Relaxed surfaces of AsBO3 (R3)

Miller indices refer to the conventional cell with roughly a = 4.5 Å, c = 10.5 Å. A slab's termination, or an adsorbate's site, needn't be the most stable one. Unless it was free, the lattice is the bulk crystal's, which may come from another functional.

A (2-1-13) slab (6 As, 6 B and 18 O atoms), relaxed in r2SCAN+rVV10 with the first 12 atoms held:
30
Lattice="4.3992 0 0 1.8684 7.7715 0 0 0 25.4424" pbc="T T F"
O 4.631 6.011 10.709
O 1.141 2.939 10.837
O 1.688 0.643 11.115
B 1.051 1.775 11.558
As 4.456 7.182 12.057
O 4.631 1.713 12.658
O 3.009 6.412 12.785
O 3.557 4.117 13.063
B 2.919 5.248 13.506
As 4.456 2.884 14.005
O 2.1 5.187 14.606
O 3.009 2.114 14.733
O 2.852 0.883 6.992
As 4.341 0.023 7.418
B 2.136 1.656 7.894
O 0.812 1.416 8.098
O 2.749 2.693 8.528
O 5.571 7.336 9.031
O 1.587 4.97 9.063
B 5.428 6.102 9.592
As 2.525 3.705 9.945
O 5.326 7.569 15.157
B 3.071 1.041 15.586
As 1.933 6.303 15.971
O 4.947 5.393 16.655
O 2.693 1.192 16.913
B 4.526 4.166 17.029
O 3.154 4.016 17.078
O 0.81 3.029 17.404
As 2.455 2.617 17.945
